Relaxed structures: AuCr on amorphous HfO2

The learned potential PET-MAD made the oxide and the electrode by melting and quenching. DFT then relaxed the atoms toward forces of 0.1 eV/Å.

A periodic stack of oxide and electrode (Au42Cr42Hf42O84), relaxed in r2SCAN:
210
Lattice="10.5 0 0 0 10.5 0 0 0 27.348" pbc="T T T"
O 8.733 2.964 0.154
Hf 3.724 5.624 0.189
Hf 5.305 10.496 0.365
O 1.089 2.057 0.841
O 6.846 8.96 0.989
Hf 6.771 6.876 1.074
O 10.482 7.727 1.057
O 8.877 0.633 1.481
O 0.448 4.479 1.535
O 3.263 4.142 1.634
O 2.668 6.746 1.58
O 1.692 9.941 1.608
O 5.259 5.731 1.657
O 4.453 9.36 1.823
Hf 10.224 9.583 1.907
O 5.932 0.954 2.131
O 8.526 6.429 2.208
Hf 0.068 6.203 2.4
Hf 1.788 3.114 2.454
Hf 2.847 8.603 2.673
Hf 6.662 9.552 3.022
Hf 8.909 1.818 3.155
Hf 4.015 5.275 3.249
O 6.397 7.493 3.228
O 8.697 8.887 3.219
O 2.806 1.618 3.38
O 0.934 7.771 3.462
O 10.335 0.277 3.641
O 5.206 3.585 3.58
Hf 4.798 1.601 3.65
O 0.187 2.792 3.72
O 3.878 7.271 3.93
O 7.948 3.393 3.966
O 2.227 4.65 3.987
O 7.716 0.571 4.085
O 9.8 5.599 4.222
Hf 8.318 7.056 4.231
O 5.134 10.176 4.358
O 2.341 9.638 4.489
Hf 1.331 1.018 4.991
Hf 5.397 7.264 5.235
O 7.068 8.751 5.239
Hf 6.405 3.907 5.329
O 4.605 5.266 5.349
O 7.028 5.944 5.315
Hf 9.655 3.823 5.382
Hf 9.029 9.991 5.351
O 5.69 1.891 5.491
O 9.637 8.009 5.53
Hf 1.186 8.228 5.475
O 9.75 1.717 5.716
O 2.319 2.504 5.868
Hf 2.424 4.508 6.119
O 0.48 10.043 6.154
Hf 5.898 10.396 6.269
O 2.164 6.721 6.351
O 8.052 3.644 6.558
O 0.546 4.498 6.551
O 4.863 8.547 6.661
O 7.816 0.147 6.819
Cr 8.65 1.837 7.579
Au 5.682 2.761 7.995
Cr 2.494 7.233 8.232
Cr 3.72 8.425 8.226
Au 4.011 0.554 8.418
Au 3.694 4.583 8.577
Cr 9.647 1.602 8.923
Au 1.327 10.022 8.889
Au 1.845 2.29 9.08
Au 6.84 0.36 9.388
Au 10.206 4.12 9.436
Au 6.195 5.268 9.434
Au 0.061 7.453 9.517
Au 7.813 7.523 9.509
Au 7.712 3.063 10.037
Au 5.15 7.689 10.212
Au 9.3 9.841 10.238
Au 1.84 5.501 10.338
Cr 5.064 2.124 10.391
Au 2.571 8.316 10.909
Cr 2.78 0.561 10.996
Cr 4.689 10.24 11.036
Cr 8.598 5.376 11.165
Cr 3.091 3.419 11.336
Cr 7.025 9.155 11.568
Cr 5.527 3.854 11.807
Cr 6.643 1.396 11.899
Au 9.345 1.685 11.98
Cr 6.619 6.318 11.993
Cr 8.823 7.665 11.983
Cr 10.453 4.543 12.167
Au 3.855 5.938 12.198
Cr 0.273 6.5 12.182
Au 0.608 9.683 12.342
Cr 4.17 1.622 12.548
Cr 7.771 3.868 12.673
Au 1.452 1.957 12.823
Cr 4.743 8.414 12.83
Cr 8.348 9.913 13.01
Cr 3.299 9.973 13.311
Cr 3.479 3.632 13.371
Cr 5.916 10.409 13.531
Cr 8.5 5.883 13.66
Cr 5.892 2.578 13.791
Cr 5.88 5.359 13.788
Au 2.093 7.669 13.799
Cr 6.966 7.899 13.873
Cr 9.793 8.087 14.097
Cr 7.857 1.453 14.368
Au 10.039 3.286 14.4
Cr 0.23 5.913 14.551
Au 10.301 0.246 14.813
Cr 4.537 7.112 14.814
Cr 4.214 0.859 14.946
Cr 7.593 9.46 15.349
Au 7.47 4.073 15.442
Au 2.679 5.358 15.427
Cr 5.227 9.25 15.466
Au 1.98 2.179 15.562
Cr 6.428 6.682 15.725
Cr 6.419 1.189 15.775
Au 4.657 3.557 15.826
Au 2.264 9.666 15.839
Cr 8.821 7.093 15.887
Cr 0.573 7.185 16.089
Au 9.11 1.9 16.736
Au 9.915 4.684 16.857
Au 9.755 9.388 17.173
Au 4.556 7.725 17.561
Au 4.42 0.074 17.662
Au 7.323 0.192 18.001
Au 7.295 5.368 17.971
Cr 7.271 8.052 17.989
Au 3.345 2.644 18.129
Au 6.147 2.823 18.134
Au 1.813 5.239 18.11
Cr 4.606 5.152 18.281
Au 1.478 0.083 18.546
Au 9.729 6.976 18.484
Au 1.909 7.92 18.458
Au 0.725 2.683 18.573
Au 8.62 3.189 19.152
Cr 6.551 7.507 19.401
Cr 3.897 5.91 19.613
O 5.491 1.32 20.481
Hf 4.405 2.88 20.639
O 8.488 10.457 20.584
O 6.047 8.828 20.847
O 3.071 4.568 21.076
O 0.249 5.199 21.071
O 7.658 6.652 21.105
Hf 1.253 3.521 21.248
O 4.924 6.537 21.261
Hf 10.255 0.011 21.39
Hf 6.702 0.115 21.397
O 2.938 2.013 21.718
O 10.444 1.988 21.709
O 1.695 9.878 21.905
O 5.435 3.92 22.12
Hf 9.289 5.999 22.065
O 9.994 8.325 22.163
Hf 6.378 7.565 22.379
O 8.722 4.088 22.739
Hf 4.062 5.469 22.719
O 7.369 1.504 22.806
O 5.061 0.31 23.036
Hf 3.121 0.41 23.042
Hf 1.416 8.125 22.962
O 2.297 6.32 23.094
O 7.163 9.368 23.197
Hf 6.927 3.363 23.283
O 1.073 3.538 23.312
O 9.79 0.247 23.372
O 8.011 6.957 23.682
O 3.141 8.936 23.746
Hf 9.898 2.352 23.777
O 10.415 6.232 23.822
O 5.029 6.947 23.874
Hf 9.027 8.845 24.127
O 3.477 4.263 24.269
Hf 6.521 0.518 24.591
O 0.594 8.725 24.628
Hf 1.466 5.08 24.653
O 2.656 1.204 24.836
O 5.584 2.431 24.757
O 7.111 4.638 24.836
O 8.118 2.211 25.004
O 9.968 4.043 25.145
Hf 8.803 5.851 25.327
Hf 4.064 8.095 25.397
O 8.148 10.107 25.451
Hf 3.77 2.801 25.653
O 5.262 9.741 25.74
O 0.131 1.684 25.83
O 2.587 6.609 25.887
O 9.177 7.743 25.887
O 2.134 3.903 26.361
Hf 6.938 3.502 26.48
O 0.236 5.794 26.467
Hf 0.711 7.836 26.523
O 2.485 9.106 26.5
Hf 8.879 0.937 26.772
O 6.705 1.284 26.844
O 4.976 3.975 26.849
Hf 1.765 0.482 26.891
O 5.064 7.069 26.89
Hf 0.156 3.605 27.058
O 7.636 5.498 27.088
O 10.407 9.951 27.13
O 3.708 1.223 27.231

A periodic stack of oxide and electrode (Au42Cr42Hf42O84), relaxed in r2SCAN:
210
Lattice="10.5 0 0 0 10.5 0 0 0 26.6687" pbc="T T T"
Hf 2.441 0.372 0.031
Hf 7.388 7.149 0.027
O 6.219 9.242 0.186
O 0.571 1.349 0.326
Hf 7.269 0.488 0.446
Hf 4.904 3.452 0.459
O 8.924 8.467 0.553
O 4.082 1.524 0.739
O 0.469 6.128 0.701
O 6.712 2.366 0.833
Hf 2.117 7.558 1.161
O 3.427 9.32 1.221
O 8.851 0.34 1.734
O 9.159 3.467 1.915
O 3.432 3.717 1.909
O 6.611 7.262 1.903
O 3.971 6.942 1.953
Hf 5.166 8.726 1.972
Hf 10.381 1.738 2.136
O 5.745 4.484 2.085
O 1.03 8.89 2.335
O 6.289 10.391 2.302
O 1.887 0.915 2.381
Hf 10.38 5.242 2.476
Hf 9.52 8.888 2.535
O 9.037 6.771 2.688
Hf 3.686 1.806 2.762
Hf 7.228 3.244 2.764
O 1.78 6.127 2.837
O 0.863 3.423 3.058
Hf 3.823 5.318 3.093
O 5.672 2.012 3.521
O 10.211 0.283 3.711
Hf 7.168 6.809 3.811
O 7.832 4.771 4.008
O 8.048 8.905 3.983
O 3.6 0.204 4.137
O 8.153 1.817 4.086
O 5.526 8.532 4.106
Hf 1.582 10.008 4.133
Hf 6.808 0.301 4.21
O 3.34 3.006 4.429
O 5.376 5.768 4.435
O 0.057 8.226 4.415
O 0.066 5.404 4.662
O 2.704 8.307 4.832
Hf 1.381 3.64 4.979
O 2.882 5.335 5.047
O 1.414 1.544 5.106
Hf 1.353 6.855 5.313
O 9.882 3.224 5.504
Hf 9.742 1.253 5.563
O 8.207 6.831 5.581
O 5.502 0.299 5.836
Hf 4.405 8.929 5.78
Hf 3.656 1.524 5.866
Hf 8.732 4.871 5.887
Hf 9.178 8.63 5.935
O 8.126 10.489 5.949
O 0.302 10.022 6.13
Hf 4.727 5.107 6.297
O 4.882 2.993 6.644
O 6.84 4.573 6.636
O 2.977 10.224 6.604
O 4.716 7.157 6.768
O 0.111 7.418 6.817
Cr 6.817 0.791 7.403
Cr 6.634 2.504 7.524
Au 1.605 2.523 7.759
Au 1.86 5.327 7.816
Cr 1.353 9.835 7.808
Au 9.355 1.72 8.383
Au 7.94 8.375 8.434
Cr 3.396 0.476 8.523
Cr 4.262 2.878 8.476
Au 9.765 4.537 8.452
Cr 6.748 5.215 8.535
Cr 5.727 6.774 8.473
Cr 3.32 7.558 8.481
Cr 0.898 8.012 8.458
Au 5.352 9.424 8.848
Cr 4.01 5.073 9.321
Cr 1.166 0.635 9.711
Cr 9.996 9.764 9.687
Au 7.614 0.224 10.015
Au 6.244 2.678 10.116
Au 9.634 6.881 10.095
Cr 3.891 1.178 10.211
Au 2.214 3.411 10.225
Cr 2.528 9.275 10.251
Cr 1.899 6.552 10.413
Cr 4.072 7.325 10.441
Cr 5.442 5.096 10.658
Au 8.208 4.493 10.771
Au 6.827 7.402 10.798
Au 10.18 2.311 11.215
Cr 0.646 8.765 11.153
Cr 0.27 4.914 11.391
Au 4.853 9.575 11.664
Cr 3.002 5.406 11.931
Au 2.021 0.711 12.222
Au 4.384 3.125 12.234
Au 6.572 1.065 12.432
Au 9.334 0.014 12.463
Cr 1.641 3.545 12.716
Au 2.692 8.006 12.719
Cr 6.965 3.718 12.903
Au 5.27 6.447 12.93
Au 8.509 6.39 12.901
Cr 0.9 6.05 12.981
Au 7.192 8.755 13.198
Cr 9.677 4.106 13.367
Cr 4.248 0.678 13.718
Au 10.384 8.335 13.884
Cr 0.29 1.823 14.038
Cr 8.287 2.114 14.033
Cr 2.914 2.431 14.34
Cr 5.484 2.399 14.619
Cr 7.348 4.391 14.719
Au 4.416 8.692 14.844
Au 1.849 10.017 14.824
Cr 1.306 4.232 14.908
Au 4.297 4.737 14.896
Cr 10.08 5.678 14.875
Au 6.622 0.105 15.145
Au 2.171 6.802 15.292
Au 6.474 6.742 15.398
Cr 9.711 0.755 15.457
Cr 9.846 3.33 15.792
Cr 4.045 0.77 15.871
Au 8.567 8.668 15.863
Cr 7.717 2.508 16.019
Cr 1.346 1.663 16.258
Cr 3.278 2.744 16.452
Au 8.29 4.936 17.277
Au 0.473 5.383 17.418
Au 4.283 7.277 17.411
Au 5.705 2.017 17.528
Cr 5.69 4.713 17.623
Au 7.92 0.246 17.693
Au 5.312 9.744 17.69
Cr 9.805 2.333 17.895
Au 3.04 4.909 17.864
Au 0.032 10.175 17.854
Au 2.681 0.022 18.031
Au 1.7 7.852 18.045
Cr 1.048 2.949 18.146
Au 6.855 7.218 18.161
Au 9.513 7.57 18.298
Cr 5.204 4.018 19.141
O 8.961 2.723 19.597
O 1.395 2.786 19.987
Hf 8.162 4.874 20.047
O 6.859 10.08 20.095
Hf 7.265 1.528 20.243
O 4.451 2.271 20.202
O 6.691 3.551 20.55
Hf 2.768 1.35 20.762
O 4.6 4.907 20.793
O 4.688 7.742 20.768
O 1.864 6.07 21.105
O 7.467 6.283 21.143
O 9.849 4.69 21.205
Hf 5.351 9.498 21.242
O 0.733 0.648 21.261
Hf 10.332 2.621 21.284
O 3.565 10.234 21.456
Hf 3.673 6.392 21.728
O 8.616 1.604 21.781
O 6.076 1.161 21.994
Hf 4.979 3.28 21.987
O 9.475 7.865 22.005
Hf 0.32 6.286 22.273
Hf 0.008 9.653 22.36
O 3.163 2.424 22.476
O 1.438 8.228 22.611
Hf 7.668 7.249 22.866
O 6.211 8.823 22.963
O 0.539 2.658 23.175
O 3.892 4.739 23.226
O 8.799 10.077 23.42
Hf 7.47 1.258 23.535
O 6.345 3.137 23.511
O 3.844 7.421 23.643
O 8.995 5.674 23.657
O 6.325 5.933 23.668
O 1.283 5.352 23.793
Hf 2.3 3.469 24.101
O 0.64 10.189 24.233
O 8.617 2.714 24.494
Hf 7.481 4.479 24.53
Hf 2.14 8.349 24.552
O 0.156 7.516 24.742
Hf 4.411 5.836 24.935
O 7.875 8.09 24.91
Hf 5.45 9.103 24.888
O 6.349 0.444 25.037
O 2.181 1.703 25.13
Hf 10.465 1.837 25.058
O 3.573 9.748 25.152
Hf 9.59 9.176 25.361
Hf 10.437 5.606 25.467
O 0.517 3.707 25.587
O 3.516 4.115 25.715
O 8.906 0.545 25.823
O 5.984 4.699 25.92
O 2.746 6.886 25.928
O 5.509 7.274 25.85
O 8.485 5.53 26.181
O 1.278 9.101 26.411

A periodic stack of oxide and electrode (Au42Cr42Hf42O84), relaxed in r2SCAN:
210
Lattice="10.5 0 0 0 10.5 0 0 0 26.8948" pbc="T T T"
O 6.03 1.139 0.022
O 0.95 0.603 0.148
Hf 1.049 4.271 0.48
O 7.621 3.094 0.701
Hf 5.783 9.701 0.791
O 6.963 5.629 1.232
O 9.461 6.319 1.189
O 1.667 6.188 1.313
O 4.436 2.834 1.389
O 10.104 3.164 1.363
O 3.818 0.061 1.466
O 7.213 8.188 1.538
Hf 10.063 0.948 1.557
O 1.925 8.91 1.597
O 4.212 6.318 1.656
Hf 6.314 2.037 1.831
O 9.719 9.371 1.801
Hf 8.47 4.456 2.035
O 7.172 0.185 2.061
Hf 0.299 7.654 2.105
O 2.206 3.9 2.183
O 5.064 8.693 2.506
Hf 5.997 6.805 2.622
O 1.238 1.191 2.654
Hf 3.201 2.268 3.009
Hf 3.291 9.27 3.082
O 7.832 2.717 3.171
Hf 2.94 5.575 3.164
Hf 8.133 9.405 3.316
O 5.14 1.549 3.486
O 9.719 5.023 3.594
O 6.996 5.184 3.628
O 2.013 7.514 3.599
O 9.505 0.561 3.713
O 9.842 7.795 3.957
O 4.016 3.921 4.121
O 7.245 7.771 4.09
O 3.015 0.444 4.187
O 4.631 6.437 4.217
Hf 0.867 0.811 4.669
O 1.644 2.75 4.701
O 7.168 0.112 4.814
O 1.778 5.325 4.947
Hf 8.381 6.242 4.901
Hf 8.128 1.925 4.983
O 4.664 9.136 5.194
Hf 5.092 0.667 5.312
Hf 0.001 4.145 5.336
Hf 5.899 4.411 5.266
Hf 1.032 7.414 5.467
O 8.429 4.045 5.555
O 1.179 9.506 5.56
O 6.327 2.482 5.701
O 10.016 1.954 5.845
O 3.811 2.006 6.134
O 6.684 6.146 6.075
O 10.053 6.105 6.053
Hf 4.832 7.324 6.095
Hf 2.924 3.723 6.176
O 2.841 7.456 6.307
O 4.418 5.043 6.484
O 1.033 3.783 7.139
Cr 2.574 9.215 7.275
Cr 10.216 2.309 7.934
Au 9.81 9.069 8.195
Au 5.381 0.41 8.302
Au 2.694 1.128 8.488
Au 7.211 8.475 8.644
Au 8.078 0.765 8.76
Cr 1.89 8.948 8.801
Au 8.047 3.488 8.92
Au 0.611 6.705 8.903
Au 4.505 8.28 8.854
Cr 1.262 4.076 9.094
Cr 0.237 1.275 9.185
Au 3.871 3.537 9.215
Au 8.491 6.129 9.476
Au 5.999 5.021 9.99
Cr 10.368 4.09 10.07
Au 3.014 6.127 10.194
Cr 6.193 2.089 10.372
Cr 4.209 1.318 10.63
Au 0.108 9.569 10.822
Cr 6.087 9.934 10.765
Au 5.297 7.346 11.362
Au 8.22 7.886 11.586
Au 2.158 3.633 11.675
Au 8.477 0.471 11.762
Au 0.444 6.197 11.832
Au 2.295 8.365 11.943
Cr 4.339 9.927 11.905
Cr 4.888 3.454 11.988
Cr 1.64 0.752 12.173
Au 7.492 3.763 12.173
Au 10.094 2.661 12.288
Cr 6.173 1.325 12.495
Cr 3.679 1.731 12.835
Cr 6.432 9.375 12.888
Cr 3.025 5.903 12.976
Au 5.699 5.521 13.579
Au 10.096 8.771 13.578
Au 9.162 5.331 13.749
Cr 2.106 10.343 13.855
Cr 8.03 2.01 14.033
Au 4.34 8.019 14.009
Cr 1.546 2.488 14.074
Cr 3.505 4.08 14.066
Cr 1.359 5.071 14.084
Cr 5.018 0.188 14.329
Cr 10.225 0.776 14.295
Cr 5.683 2.762 14.346
Au 7.682 7.556 14.386
Cr 7.799 10.484 14.47
Au 1.744 7.584 14.91
Cr 10.313 3.41 15.033
Cr 3.6 1.777 15.281
Cr 6.248 1.145 15.907
Cr 0.352 9.85 15.906
Au 7.62 3.472 16.127
Au 5.889 8.913 16.076
Cr 1.31 1.344 16.247
Cr 9.457 1.462 16.164
Cr 2.165 3.677 16.246
Au 3.215 9.855 16.196
Au 5.77 6.012 16.335
Cr 4.815 3.56 16.361
Cr 2.964 5.642 16.376
Cr 0.625 5.697 16.546
Au 8.578 5.925 16.474
Au 8.207 9.986 17.154
Cr 10.489 3.591 17.251
Cr 3.79 2.017 17.573
Au 1.826 7.982 17.73
Au 9.646 7.758 18.209
Au 6.243 2.829 18.449
Au 5.698 0.08 18.479
Cr 1.508 5.339 18.507
Au 6.811 7.899 18.526
Au 0.271 10.452 18.471
Au 4.106 6.562 18.561
Au 8.914 2.058 18.709
Cr 3.356 3.877 18.659
Cr 1.479 2.868 18.828
Cr 8.765 4.774 18.944
Cr 7.138 5.324 18.852
Au 3.005 10.288 18.924
O 0.972 6.188 20.229
O 3.985 3.731 20.472
Hf 4.459 1.826 20.677
O 0.972 2.58 20.691
O 6.614 5.497 20.756
O 9.266 4.496 20.872
O 4.732 7.357 20.916
O 6.423 2.206 21.042
O 0.218 9.964 20.978
Hf 0.281 7.978 21.11
Hf 0.78 4.497 21.297
O 8.829 7.854 21.253
Hf 3.955 9.156 21.318
O 6.041 9.572 21.367
Hf 4.476 5.423 21.546
O 3.044 0.624 21.67
Hf 6.968 7.49 21.662
Hf 7.555 3.788 21.78
Hf 0.06 1.125 21.944
O 8.673 1.681 21.866
O 2.229 8.297 21.879
O 2.628 5.04 22.346
Hf 6.894 0.635 22.412
O 5.596 4.278 22.69
O 5.069 1.273 22.802
O 8.001 5.928 23.036
O 5.562 6.75 23.188
O 0.289 7.457 23.225
O 0.301 4.628 23.264
O 1.289 1.918 23.43
O 7.181 8.854 23.475
O 4.02 9.166 23.525
Hf 3.228 1.092 23.712
O 7.674 3.409 23.736
O 9.892 0.131 23.78
Hf 2.044 8.22 23.969
O 3.511 3.078 24.232
Hf 2.166 4.599 24.343
Hf 6.501 5.125 24.334
Hf 9.662 6.007 24.324
O 7.264 0.771 24.39
O 3.087 6.544 24.583
Hf 5.517 8.234 24.599
O 1.886 10.164 24.625
Hf 8.527 9.695 24.937
Hf 0.314 1.447 25.241
O 9.57 2.887 25.374
O 9.165 7.794 25.434
Hf 7.656 2.388 25.617
O 5.875 3.572 25.584
O 8.217 5.34 25.606
O 3.706 0.927 25.738
O 0.694 5.425 25.661
O 5.956 6.593 25.737
O 1.684 2.893 26.049
O 1.794 8.112 26.078
O 6.87 8.991 26.066
Hf 4.162 2.839 26.249
O 9.018 0.599 26.393
O 3.195 4.74 26.384
O 4.321 8.596 26.466
Hf 2.561 9.934 26.742
Hf 3.158 6.724 26.778
Hf 7.801 6.978 26.815

A periodic stack of oxide and electrode (Au42Cr42Hf42O84), relaxed in r2SCAN:
210
Lattice="10.5 0 0 0 10.5 0 0 0 27.0328" pbc="T T T"
O 9.525 0.232 0.041
O 9.003 8.201 0.029
O 4.774 0.44 0.237
Hf 5.489 4.398 0.197
Hf 3.088 7.086 0.193
Hf 3.136 1.935 0.428
O 1.204 1.3 0.719
Hf 7.302 7.125 0.697
O 9.013 5.889 1.028
O 7.191 10.169 1.043
O 8.935 2.808 1.136
O 1.338 6.455 1.21
O 3.08 8.872 1.322
O 3.907 5.642 1.485
Hf 7.078 1.789 1.614
O 5.21 2.859 1.627
O 5.559 7.753 1.679
O 6.665 5.335 1.789
O 0.616 9.421 1.773
Hf 4.987 9.751 1.84
O 2.694 3.363 1.898
Hf 9.129 9.555 2.006
O 3.314 0.866 2.338
Hf 8.782 4.479 2.397
O 8.066 7.895 2.543
Hf 1.962 5.198 2.628
O 0.193 3.92 2.828
O 8.609 0.705 2.94
O 5.824 0.792 3.032
O 7.45 3.114 3.081
Hf 5.2 5.993 3.101
Hf 2.073 9.937 3.119
Hf 4.04 2.654 3.37
O 4.194 9.394 3.755
O 3.352 6.272 3.917
O 1.02 0.903 4.05
O 0.883 6.036 4.143
O 5.348 4.197 4.16
O 9.632 9.099 4.199
O 8.41 5.341 4.305
Hf 0.606 2.788 4.44
O 2.476 3.776 4.376
Hf 7.807 7.769 4.511
O 5.832 7.204 4.583
O 1.958 8.732 4.843
Hf 8.718 0.49 4.978
O 9.194 2.501 4.984
O 7.192 9.583 4.966
Hf 5.396 0.238 5.071
O 4.055 1.64 5.05
Hf 7.147 3.478 5.057
Hf 3.925 8.008 5.355
O 6.926 1.546 5.586
Hf 2.045 5.456 5.639
Hf 0.24 8.518 5.941
O 0.505 4.084 6.08
O 8.928 7.387 6.093
Hf 9.454 5.41 6.295
O 4.725 9.413 6.395
O 9.861 10.281 6.543
O 7.747 4.443 6.644
O 3.502 6.505 6.557
O 0.712 6.652 6.646
Au 2.157 9.161 8.236
Au 2.368 1.415 8.316
Cr 10.369 0.376 8.396
Au 2.667 6.235 8.721
Au 3.795 3.599 8.78
Au 7.152 0.764 8.866
Au 9.295 2.81 8.858
Au 6.595 3.642 9.033
Au 9.028 5.574 9.148
Au 5.775 6.337 9.237
Au 7.722 8.456 9.293
Au 10.431 8.001 9.45
Au 5.132 9.204 9.633
Cr 9.475 0.002 9.77
Cr 1.161 4.081 9.776
Cr 0.826 5.573 10.504
Au 1.667 0.037 10.701
Au 5.399 1.648 10.703
Au 2.788 8.021 10.844
Cr 2.724 2.363 11.038
Cr 4.995 4.279 11.144
Cr 3.399 4.95 11.117
Au 10.399 2.173 11.239
Au 7.394 5.534 11.4
Au 5.114 7.047 11.939
Au 8.815 7.894 11.947
Cr 6.575 9.702 11.86
Cr 4.038 10.381 12.173
Au 7.865 2.809 12.471
Au 8.941 0.253 12.607
Cr 1.617 3.654 12.563
Au 9.762 4.968 12.565
Cr 3.863 2.451 12.718
Au 0.718 9.032 12.77
Au 1.991 6.313 12.908
Cr 6.286 0.796 13.214
Cr 1.433 1.231 13.326
Cr 3.287 8.505 13.507
Au 5.956 4.472 13.575
Cr 5.679 8.94 13.645
Cr 10.334 2.697 13.88
Cr 7.219 6.913 14.012
Cr 3.832 0.389 14.108
Cr 3.305 4.4 14.174
Cr 7.996 9.002 14.336
Au 10.24 7.028 14.446
Cr 4.556 6.559 14.496
Cr 0.898 4.545 14.734
Cr 2.183 2.467 14.952
Au 8.428 4.708 15.12
Au 4.983 2.591 15.241
Au 1.702 9.754 15.267
Au 9.858 0.477 15.377
Au 7.654 1.952 15.351
Cr 5.892 10.465 15.431
Cr 2.41 6.806 15.552
Cr 4.024 8.806 15.611
Cr 6.314 7.83 15.782
Cr 5.805 5.431 16.171
Cr 3.28 4.847 16.268
Cr 8.473 7.022 16.371
Au 10.152 3.037 16.614
Cr 10.005 8.639 16.575
Cr 7.802 9.572 16.586
Au 3.795 0.758 16.921
Cr 4.529 6.814 17.194
Au 0.504 6.234 17.266
Cr 2.558 8.153 17.306
Cr 5.358 9.22 17.631
Au 2.175 2.798 17.728
Cr 6.639 1.004 17.789
Au 7.537 3.542 17.776
Au 0.975 0.123 17.89
Cr 8.554 0.913 18.022
Au 4.859 3.382 17.994
Cr 6.978 7.307 18.002
Cr 9.14 8.443 18.453
Au 2.838 5.771 18.798
Cr 5.813 5.7 18.93
Au 8.742 5.705 18.887
Cr 6.896 9.391 19.12
Au 3.322 9.883 19.227
Au 0.409 4.098 19.283
Cr 5.11 7.767 19.69
O 9.152 1.497 19.799
O 10.288 8.516 19.994
Hf 10.261 10.445 20.439
Hf 7.412 1.704 20.925
O 5.761 5.924 20.884
O 6.234 8.994 20.932
Hf 10.449 6.824 21.127
O 7.096 3.589 21.152
O 1.79 5.871 21.308
O 3.882 7.929 21.26
O 5.566 1.036 21.386
O 3.412 3.904 21.434
Hf 3.838 5.966 21.594
O 8.441 7.257 21.573
O 8.578 10.307 21.65
O 3.049 0.726 21.728
Hf 1.354 3.875 21.944
Hf 7.574 5.359 21.999
Hf 4.424 9.733 22.017
O 9.705 5.149 22.12
O 0.565 0.389 22.236
Hf 4.33 2.351 22.344
O 0.55 7.855 22.644
Hf 7.478 8.658 22.579
O 7.678 1.721 22.988
O 10.402 2.814 22.961
O 6.711 6.749 23.306
Hf 9.501 0.923 23.443
O 2.544 2.667 23.474
O 2.764 9.123 23.535
O 3.681 6.31 23.585
O 5.624 9.011 23.609
Hf 2.143 0.536 23.672
O 1.382 4.953 23.663
O 4.318 0.747 23.787
O 5.285 3.399 23.753
O 7.835 4.388 23.842
Hf 1.704 7.282 24.103
O 8.559 9.586 24.132
Hf 9.806 4.467 24.191
Hf 6.932 2.651 24.672
O 10.091 6.493 24.698
O 0.434 0.429 24.904
Hf 5.484 6.95 24.886
Hf 2.893 4.227 25.037
O 9.052 2.273 25.099
O 6.594 0.661 25.349
Hf 4.753 10.103 25.373
O 2.766 0.306 25.826
O 4.026 8.174 25.76
O 1.947 5.911 25.859
O 4.32 5.593 25.965
O 1.257 8.174 26.02
Hf 7.961 9.831 26.039
O 1.72 3.062 26.131
O 6.512 8.43 26.077
O 4.203 3.125 26.218
O 10.092 4.436 26.223
O 6.692 5.887 26.237
Hf 10.264 2.438 26.744
O 6.849 3.026 26.695
Hf 10.423 6.451 26.664
Hf 1.024 10.049 26.746
